Relaxed structures: I4/mmm Hf3Te2(001) on F-43m GaP(110)

3 cells of Hf3Te2(001) on 2 of GaP(110), with [010] along [1-10]; the film is strained by +4.4% and −1.6% in the plane and −0.7% along its normal. The learned potential PET-MAD placed the film on the substrate, for up to three pairs of terminations. DFT then relaxed up to 6 Å on each side of the interface, with the rest of the substrate held and the rest of the film rigid, and the same atoms of each slab alone.

The interface (20 Ga, 18 Hf, 20 P and 12 Te atoms), relaxed in r2SCAN+rVV10:
70
Lattice="3.8427 0 0 0 10.8689 0 0 0 50.4" pbc="T T F"
P 3.837 1.202 7.498
P 3.837 6.637 7.498
Ga 1.916 2.338 8.098
Ga 1.916 7.773 8.098
Ga 3.842 0.001 9.547
Ga 3.842 5.435 9.547
P 1.919 4.078 9.633
P 1.919 9.512 9.633
P 3.842 1.336 11.524
P 3.842 6.77 11.524
Ga 1.922 2.704 11.562
Ga 1.922 8.138 11.562
Ga 0 0 13.46
P 1.921 4.076 13.46
Ga 0 5.434 13.46
P 1.921 9.51 13.46
P 0 1.359 15.382
Ga 1.921 2.717 15.382
P 0 6.793 15.382
Ga 1.921 8.152 15.382
Ga 0 0 17.303
P 1.921 4.076 17.303
Ga 0 5.434 17.303
P 1.921 9.51 17.303
P 0 1.359 19.224
Ga 1.921 2.717 19.224
P 0 6.793 19.224
Ga 1.921 8.152 19.224
Ga 3.842 0.009 21.143
Ga 3.842 5.406 21.116
P 1.921 9.517 21.145
P 1.921 4.043 21.162
P 3.841 6.823 23.006
P 3.841 1.355 23.104
Ga 1.919 2.726 23.148
Ga 1.919 8.168 23.084
Ga 3.841 5.138 24.572
Ga 3.841 10.471 24.64
P 1.919 3.992 25.142
P 1.919 9.287 25.154
Te 3.842 6.869 27.945
Te 3.842 10.564 28.017
Te 3.842 3.253 28.076
Hf 1.92 8.701 29.246
Hf 1.921 5.084 29.347
Hf 1.921 1.465 29.393
Hf 3.842 3.283 31.031
Hf 3.842 6.931 30.977
Hf 3.842 10.47 31
Hf 1.921 1.46 32.69
Hf 1.921 5.083 32.69
Hf 1.921 8.706 32.69
Te 3.841 3.272 33.992
Te 3.841 6.895 33.992
Te 3.841 10.517 33.992
Te 1.92 1.459 37.074
Te 1.92 5.082 37.074
Te 1.92 8.705 37.074
Hf 3.841 3.271 38.376
Hf 3.841 6.894 38.376
Hf 3.841 10.516 38.376
Hf 1.925 1.458 40.055
Hf 1.925 5.081 40.055
Hf 1.925 8.704 40.055
Hf 0.001 3.269 41.725
Hf 0.001 6.892 41.725
Hf 0.001 10.515 41.725
Te 1.925 1.458 43.03
Te 1.925 5.081 43.03
Te 1.925 8.704 43.03

The strained slab of I4/mmm Hf3Te2(001) alone (18 Hf and 12 Te atoms), relaxed in r2SCAN+rVV10:
30
Lattice="3.8427 0 0 0 10.8689 0 0 0 28" pbc="T T F"
Te 3.84 3.273 6.477
Te 3.84 6.896 6.477
Te 3.84 10.519 6.477
Hf 1.919 1.462 7.811
Hf 1.919 5.085 7.811
Hf 1.919 8.708 7.811
Hf 3.84 3.273 9.471
Hf 3.84 6.896 9.471
Hf 3.84 10.519 9.471
Hf 1.918 1.462 11.157
Hf 1.918 5.085 11.157
Hf 1.918 8.708 11.157
Te 3.838 3.274 12.459
Te 3.838 6.897 12.459
Te 3.838 10.52 12.459
Te 1.917 1.461 15.541
Te 1.917 5.084 15.541
Te 1.917 8.707 15.541
Hf 3.839 3.273 16.843
Hf 3.839 6.896 16.843
Hf 3.839 10.519 16.843
Hf 1.922 1.46 18.522
Hf 1.922 5.083 18.522
Hf 1.922 8.706 18.522
Hf 3.841 3.272 20.192
Hf 3.841 6.895 20.192
Hf 3.841 10.518 20.192
Te 1.922 1.461 21.497
Te 1.922 5.084 21.497
Te 1.922 8.707 21.497
